Relaxed structures: Ba3Ag5

The outermost plane of Ba on both faces of a (110) film of Ba3Ag5 was replaced by Ca, Sr or La. The film has 32 atoms in its cell. They relaxed, at the in-plane lattice that an earlier step gave it.

A (110) film of Ba3Ag5, about 9 Å thick, relaxed in PBEsol:
32
Lattice="16.3434 0 0 0 6.2841 0 0 0 21.0875" pbc="T T F"
Ba 9.582 6.217 6.604
Ba 14.933 6.217 6.604
Ag 1.548 4.789 7.206
Ag 6.623 4.789 7.206
Ag 4.086 3.888 7.718
Ag 8.729 3.016 7.801
Ag 15.786 3.016 7.801
Ba 12.258 3.157 7.865
Ba 4.086 0.694 8.557
Ag 0.76 0.696 8.81
Ag 7.412 0.696 8.81
Ag 12.258 6.216 8.99
Ag 9.882 4.872 9.637
Ag 14.633 4.872 9.637
Ba 1.644 3.924 10.237
Ba 6.528 3.924 10.237
Ba 9.815 1.682 10.85
Ba 14.7 1.682 10.85
Ag 1.71 0.734 11.45
Ag 6.461 0.734 11.45
Ag 4.086 5.674 12.098
Ag 8.931 4.91 12.278
Ag 15.584 4.91 12.278
Ba 12.258 4.912 12.531
Ba 4.086 2.449 13.223
Ag 0.557 2.59 13.286
Ag 7.615 2.59 13.286
Ag 12.258 1.718 13.37
Ag 9.72 0.817 13.882
Ag 14.795 0.817 13.882
Ba 1.41 5.674 14.483
Ba 6.762 5.674 14.483

A (110) film of Ba3Ag5, about 9 Å thick, relaxed in r2SCAN:
32
Lattice="16.3434 0 0 0 6.2841 0 0 0 21.0875" pbc="T T F"
Ba 9.565 6.245 6.433
Ba 14.95 6.245 6.433
Ag 1.543 4.788 7.104
Ag 6.629 4.788 7.104
Ag 4.086 3.867 7.593
Ag 8.733 3.013 7.729
Ag 15.782 3.013 7.729
Ba 12.258 3.168 7.739
Ba 4.086 0.697 8.412
Ag 0.732 0.672 8.801
Ag 7.44 0.672 8.801
Ag 12.258 6.225 8.917
Ag 9.871 4.889 9.605
Ag 14.644 4.889 9.605
Ba 1.68 3.907 10.211
Ba 6.491 3.907 10.211
Ba 9.852 1.699 10.876
Ba 14.663 1.699 10.876
Ag 1.7 0.718 11.482
Ag 6.472 0.718 11.482
Ag 4.086 5.665 12.171
Ag 8.903 4.934 12.286
Ag 15.612 4.934 12.286
Ba 12.258 4.909 12.675
Ba 4.086 2.438 13.349
Ag 0.561 2.593 13.359
Ag 7.611 2.593 13.359
Ag 12.258 1.739 13.495
Ag 9.715 0.819 13.984
Ag 14.8 0.819 13.984
Ba 1.394 5.645 14.654
Ba 6.778 5.645 14.654

A (110) film of Ba3Ag5, about 9 Å thick, with Ca for the outermost Ba, relaxed in PBEsol:
32
Lattice="16.3434 0 0 0 6.2841 0 0 0 20.8829" pbc="T T F"
Ag 1.469 4.9 7.053
Ag 6.703 4.9 7.053
Ca 9.532 6.13 7.114
Ca 14.983 6.13 7.114
Ba 12.258 3.05 7.502
Ag 4.086 4.137 7.545
Ag 8.808 3.08 7.748
Ag 15.707 3.08 7.748
Ba 4.086 0.952 8.141
Ag 0.919 0.958 8.601
Ag 7.252 0.958 8.601
Ag 12.258 6.127 8.706
Ag 10.189 4.592 9.722
Ag 14.326 4.592 9.722
Ba 1.59 4.161 10.095
Ba 6.581 4.161 10.095
Ba 9.762 1.445 10.788
Ba 14.753 1.445 10.788
Ag 2.017 1.015 11.161
Ag 6.155 1.015 11.161
Ag 4.086 5.763 12.177
Ag 9.091 4.648 12.282
Ag 15.424 4.648 12.282
Ba 12.258 4.654 12.742
Ag 0.636 2.526 13.135
Ag 7.535 2.526 13.135
Ag 12.258 1.469 13.338
Ba 4.086 2.556 13.381
Ag 9.641 0.706 13.83
Ag 14.874 0.706 13.83
Ca 1.361 5.76 13.769
Ca 6.811 5.76 13.769

A (110) film of Ba3Ag5, about 9 Å thick, with Ca for the outermost Ba, relaxed in r2SCAN:
32
Lattice="16.3434 0 0 0 6.2841 0 0 0 20.8829" pbc="T T F"
Ag 1.455 4.889 6.949
Ag 6.717 4.889 6.949
Ca 9.515 6.164 7.013
Ca 15 6.164 7.013
Ba 12.258 3.07 7.33
Ag 4.086 4.15 7.431
Ag 8.819 3.071 7.688
Ag 15.696 3.071 7.688
Ba 4.086 0.985 7.924
Ag 0.926 0.953 8.609
Ag 7.246 0.953 8.609
Ag 12.258 6.143 8.584
Ag 10.227 4.595 9.695
Ag 14.289 4.595 9.695
Ba 1.627 4.164 10.072
Ba 6.544 4.164 10.072
Ba 9.799 1.442 10.811
Ba 14.716 1.442 10.811
Ag 2.055 1.011 11.188
Ag 6.117 1.011 11.188
Ag 9.098 4.653 12.274
Ag 15.418 4.653 12.274
Ag 4.086 5.748 12.299
Ba 12.258 4.622 12.958
Ag 0.647 2.535 13.195
Ag 7.524 2.535 13.195
Ag 12.258 1.456 13.452
Ba 4.086 2.536 13.553
Ag 9.626 0.717 13.934
Ag 14.889 0.717 13.934
Ca 1.344 5.726 13.87
Ca 6.828 5.726 13.87

A (110) film of Ba3Ag5, about 9 Å thick, with Sr for the outermost Ba, relaxed in PBEsol:
32
Lattice="16.3434 0 0 0 6.2841 0 0 0 20.8829" pbc="T T F"
Sr 9.595 6.176 6.796
Sr 14.92 6.176 6.796
Ag 1.517 4.862 7.068
Ag 6.655 4.862 7.068
Ag 4.086 4.027 7.606
Ag 8.767 3.064 7.704
Ba 12.258 3.084 7.667
Ag 15.748 3.064 7.704
Ba 4.086 0.841 8.325
Ag 0.87 0.871 8.615
Ag 7.301 0.871 8.615
Ag 12.258 6.147 8.847
Ag 10.04 4.684 9.657
Ag 14.475 4.684 9.657
Ba 1.593 4.088 10.116
Ba 6.579 4.088 10.116
Ba 9.765 1.518 10.767
Ba 14.75 1.518 10.767
Ag 1.868 0.922 11.226
Ag 6.303 0.922 11.226
Ag 4.086 5.743 12.036
Ag 9.042 4.735 12.268
Ag 15.473 4.735 12.268
Ba 12.258 4.765 12.558
Ag 0.595 2.542 13.179
Ba 4.086 2.522 13.216
Ag 7.577 2.542 13.179
Ag 12.258 1.579 13.277
Ag 9.689 0.744 13.815
Ag 14.826 0.744 13.815
Sr 1.423 5.714 14.087
Sr 6.749 5.714 14.087

A (110) film of Ba3Ag5, about 9 Å thick, with Sr for the outermost Ba, relaxed in r2SCAN:
32
Lattice="16.3434 0 0 0 6.2841 0 0 0 20.8829" pbc="T T F"
Sr 9.593 6.206 6.658
Sr 14.922 6.206 6.658
Ag 1.503 4.864 6.957
Ag 6.669 4.864 6.957
Ba 12.258 3.1 7.532
Ag 4.086 4.028 7.472
Ag 8.774 3.061 7.629
Ag 15.741 3.061 7.629
Ba 4.086 0.86 8.168
Ag 0.847 0.851 8.611
Ag 7.324 0.851 8.611
Ag 12.258 6.158 8.763
Ag 10.04 4.694 9.631
Ag 14.475 4.694 9.631
Ba 1.631 4.079 10.085
Ba 6.541 4.079 10.085
Ba 9.803 1.527 10.797
Ba 14.713 1.527 10.797
Ag 1.868 0.912 11.252
Ag 6.303 0.912 11.252
Ag 4.086 5.732 12.12
Ag 9.019 4.755 12.272
Ag 15.496 4.755 12.272
Ba 12.258 4.747 12.715
Ag 0.603 2.545 13.254
Ag 7.569 2.545 13.254
Ag 12.258 1.578 13.411
Ba 4.086 2.506 13.351
Ag 9.674 0.743 13.926
Ag 14.841 0.743 13.926
Sr 1.422 5.684 14.225
Sr 6.75 5.684 14.225

A (110) film of Ba3Ag5, about 9 Å thick, with La for the outermost Ba, relaxed in PBEsol:
32
Lattice="16.3434 0 0 0 6.2841 0 0 0 20.8829" pbc="T T F"
Ag 1.452 4.828 7.028
Ag 6.72 4.828 7.028
La 9.601 6.127 7.004
La 14.915 6.127 7.004
Ag 4.086 4.039 7.492
Ba 12.258 3.06 7.563
Ag 8.829 3.019 7.672
Ag 15.686 3.019 7.672
Ba 4.086 0.83 8.279
Ag 0.849 0.853 8.626
Ag 7.323 0.853 8.626
Ag 12.258 6.148 8.781
Ag 10.032 4.7 9.674
Ag 14.483 4.7 9.674
Ba 1.603 4.072 10.072
Ba 6.569 4.072 10.072
Ba 9.775 1.534 10.81
Ba 14.74 1.534 10.81
Ag 1.86 0.907 11.209
Ag 6.311 0.907 11.209
Ag 4.086 5.742 12.102
Ag 9.02 4.753 12.257
Ag 15.495 4.753 12.257
Ba 12.258 4.776 12.604
Ag 0.657 2.587 13.211
Ag 7.515 2.587 13.211
Ba 4.086 2.546 13.32
Ag 12.258 1.567 13.391
Ag 9.623 0.778 13.855
Ag 14.892 0.778 13.855
La 1.429 5.763 13.879
La 6.743 5.763 13.879

A (110) film of Ba3Ag5, about 9 Å thick, with La for the outermost Ba, relaxed in r2SCAN:
32
Lattice="16.3434 0 0 0 6.2841 0 0 0 20.8829" pbc="T T F"
Ag 1.448 4.826 6.924
Ag 6.724 4.826 6.924
La 9.592 6.173 6.873
La 14.923 6.173 6.873
Ag 4.086 4.027 7.35
Ba 12.258 3.078 7.396
Ag 8.828 3.017 7.598
Ag 15.687 3.017 7.598
Ba 4.086 0.844 8.053
Ag 0.837 0.836 8.65
Ag 7.335 0.836 8.65
Ag 12.258 6.169 8.697
Ag 10.032 4.72 9.625
Ag 14.483 4.72 9.625
Ba 1.653 4.053 10.047
Ba 6.519 4.053 10.047
Ba 9.825 1.553 10.836
Ba 14.69 1.553 10.836
Ag 1.861 0.886 11.258
Ag 6.311 0.886 11.258
Ag 9.009 4.771 12.233
Ag 15.506 4.771 12.233
Ag 4.086 5.721 12.186
Ba 12.258 4.762 12.829
Ag 0.656 2.589 13.285
Ag 7.515 2.589 13.285
Ag 12.258 1.579 13.533
Ba 4.086 2.528 13.487
Ag 9.62 0.781 13.958
Ag 14.895 0.781 13.958
La 1.42 5.717 14.009
La 6.751 5.717 14.009
